Relaxed crystal structures

NdPt (Pnma), relaxed in r2SCAN:
{"group": "Pnma", "cell": {"a": 7.351, "b": 4.601, "c": 5.688}, "sites": [["Nd", "4c", 0.1833, 0.25, 0.1392], ["Pt", "4c", 0.0441, 0.25, 0.6528]]}

Nd7Pt3 (P63mc), relaxed in r2SCAN:
{"group": "P6_3mc", "cell": {"a": 10.163, "c": 6.478}, "sites": [["Nd", "2b", "1/3", "2/3", 0.035], ["Nd", "6c", 0.1267, 0.8733, 0.247], ["Nd", "6c", 0.5369, 0.4631, 0.0515], ["Pt", "6c", 0.8108, 0.1892, 0.3015]]}

Nd3Pt2 (R-3), relaxed in r2SCAN:
{"group": "R-3", "cell": {"a": 8.98, "c": 17.084}, "sites": [["Nd", "3a", 0, 0, 0], ["Nd", "6c", 0, 0, 0.1991], ["Nd", "18f", 0.0869, 0.4082, 0.0748], ["Pt", "18f", 0.3156, 0.2622, 0.0961]]}

Nd7Pt3H (P63mc), no spin, relaxed in r2SCAN:
{"group": "P6_3mc", "cell": {"a": 10.137, "c": 6.449}, "sites": [["Nd", "2b", "1/3", "2/3", 0.035], ["Nd", "6c", 0.1247, 0.8753, 0.2543], ["Nd", "6c", 0.5344, 0.4656, 0.0482], ["Pt", "6c", 0.8105, 0.1895, 0.2956], ["H", "2a", 0, 0, 0.0355]]}

Nd5Pt3 (P63/mcm), relaxed in r2SCAN:
{"group": "P6_3/mcm", "cell": {"a": 8.608, "c": 6.557}, "sites": [["Nd", "4d", "1/3", "2/3", 0], ["Nd", "6g", 0.2484, 0, 0.25], ["Pt", "6g", 0.6078, 0, 0.25]]}

Nd12Pt7In (I4/mcm), relaxed in r2SCAN:
{"group": "I4/mcm", "cell": {"a": 12.095, "c": 14.524}, "sites": [["Nd", "32m", 0.0733, 0.2078, 0.1433], ["Nd", "8h", 0.1755, 0.6755, 0], ["Nd", "8g", 0, 0.5, 0.1353], ["Pt", "16l", 0.1746, 0.6746, 0.1947], ["Pt", "8h", 0.6262, 0.1262, 0], ["Pt", "4a", 0, 0, 0.25], ["In", "4c", 0, 0, 0]]}

CaNd2Pt2 (R-3), relaxed in r2SCAN:
{"group": "R-3", "cell": {"a": 8.937, "c": 16.889}, "sites": [["Ca", "3a", 0, 0, 0], ["Ca", "6c", 0, 0, 0.1986], ["Nd", "18f", 0.0817, 0.404, 0.0737], ["Pt", "18f", 0.3192, 0.2681, 0.0975]]}

Nd2LuPt2 (R-3), relaxed in r2SCAN:
{"group": "R-3", "cell": {"a": 8.731, "c": 17.178}, "sites": [["Lu", "3a", 0, 0, 0], ["Lu", "6c", 0, 0, 0.1935], ["Nd", "18f", 0.0841, 0.407, 0.0741], ["Pt", "18f", 0.3136, 0.2541, 0.0962]]}

Nd3Y4Pt3 (P63mc), relaxed in r2SCAN:
{"group": "P6_3mc", "cell": {"a": 10.044, "c": 6.421}, "sites": [["Y", "2b", "1/3", "2/3", 0.035], ["Nd", "6c", 0.1295, 0.8705, 0.2434], ["Y", "6c", 0.5399, 0.4601, 0.0559], ["Pt", "6c", 0.8078, 0.1922, 0.305]]}

Nd2ThPt2 (R-3), relaxed in r2SCAN:
{"group": "R-3", "cell": {"a": 8.858, "c": 17.586}, "sites": [["Th", "3a", 0, 0, 0], ["Th", "6c", 0, 0, 0.1978], ["Nd", "18f", 0.0917, 0.4147, 0.0756], ["Pt", "18f", 0.313, 0.2529, 0.0961]]}

Nd3Er4Pt3 (P63mc), relaxed in r2SCAN:
{"group": "P6_3mc", "cell": {"a": 9.953, "c": 6.345}, "sites": [["Er", "2b", "1/3", "2/3", 0.035], ["Nd", "6c", 0.1314, 0.8686, 0.2556], ["Er", "6c", 0.5397, 0.4603, 0.0593], ["Pt", "6c", 0.8064, 0.1936, 0.3033]]}

Nd5Er9Pt6 (Cm), relaxed in r2SCAN:
{"group": "Cm", "cell": {"a": 17.217, "b": 9.892, "c": 6.328, "beta": 89.83}, "sites": [["Er", "2a", 0.3333, 0, 0.035], ["Er", "2a", 0.664, 0, 0.5272], ["Er", "2a", 0.1293, 0, 0.2345], ["Nd", "4b", 0.9338, 0.1959, 0.2479], ["Nd", "2a", 0.8657, 0, 0.7454], ["Nd", "4b", 0.0634, 0.1948, 0.7453], ["Er", "2a", 0.5402, 0, 0.0557], ["Er", "4b", 0.729, 0.194, 0.0502], ["Er", "2a", 0.4573, 0, 0.5553], ["Er", "4b", 0.2664, 0.1882, 0.5491], ["Pt", "2a", 0.8037, 0, 0.2954], ["Pt", "4b", 0.5974, 0.217, 0.2967], ["Pt", "2a", 0.1929, 0, 0.8136], ["Pt", "4b", 0.4001, 0.2108, 0.7965]]}

Nd2ThPt2 (C2/m), relaxed in r2SCAN:
{"group": "C2/m", "cell": {"a": 14.324, "b": 3.874, "c": 10.374, "beta": 107.85}, "sites": [["Th", "4i", 0.1301, 0, 0.9962], ["Nd", "4i", 0.4002, 0, 0.3334], ["Nd", "4i", 0.1466, 0, 0.3643], ["Pt", "4i", 0.5236, 0, 0.1503], ["Pt", "4i", 0.7475, 0, 0.1983]]}

Nd2ThPt2 (Pnnm), relaxed in r2SCAN:
{"group": "Pnnm", "cell": {"a": 13.666, "b": 10.37, "c": 3.856}, "sites": [["Nd", "4g", 0.1371, 0.1907, 0], ["Nd", "4g", 0.3969, 0.3804, 0], ["Th", "4g", 0.132, 0.5501, 0], ["Pt", "4g", 0.2623, 0.8836, 0], ["Pt", "4g", 0.4827, 0.8596, 0]]}
